Relaxed structures: Fm-3m NbC(100) on P4/nmm TaMoN(001)

1 cell of NbC(100) on 1 of TaMoN(001), with [01-1] along [100]; the film is strained by −2.9% and −2.9% in the plane and +0.9% along its normal. The learned potential PET-MAD placed the film on the substrate, for up to three pairs of terminations. DFT then relaxed up to 6 Å on each side of the interface, with the rest of the substrate held and the rest of the film rigid, and the same atoms of each slab alone.

The interface (6 C, 4 Mo, 4 N, 6 Nb and 4 Ta atoms), relaxed in r2SCAN+rVV10:
24
Lattice="3.0719 0 0 0 3.0719 0 0 0 40.32" pbc="T T F"
N 3.069 1.529 6.593
Ta 1.534 3.066 6.957
Mo 3.067 1.532 8.788
Mo 1.53 3.068 10.274
Ta 0 1.536 12.109
N 1.536 0 12.447
N 0 1.536 14.364
Ta 1.536 0 14.702
Mo 3.071 1.536 16.546
Mo 1.535 0 18.04
Ta 3.071 1.537 19.96
N 1.536 0.001 20.175
C 3.071 1.536 22.258
Nb 1.535 0.001 22.444
C 1.535 0.001 24.589
Nb 3.071 1.536 24.637
Nb 1.535 0 26.799
C 3.071 1.536 26.892
C 1.535 0 29.118
Nb 3.071 1.536 29.118
Nb 1.533 3.071 31.327
C 3.07 1.535 31.391
Nb 0.001 1.538 33.484
C 1.537 0.001 33.73

The strained slab of Fm-3m NbC(100) alone (6 C and 6 Nb atoms), relaxed in r2SCAN+rVV10:
12
Lattice="3.0719 0 0 0 3.0719 0 0 0 25.6" pbc="T T F"
C 0.001 1.541 7.072
Nb 1.537 0.005 7.291
C 1.537 0.005 9.36
Nb 0.001 1.541 9.506
Nb 1.537 0.005 11.631
C 0.001 1.541 11.731
C 1.536 0.005 13.94
Nb 0.001 1.541 13.94
Nb 1.535 0.004 16.149
C 3.071 1.54 16.214
Nb 0.003 1.542 18.306
C 1.538 0.006 18.552
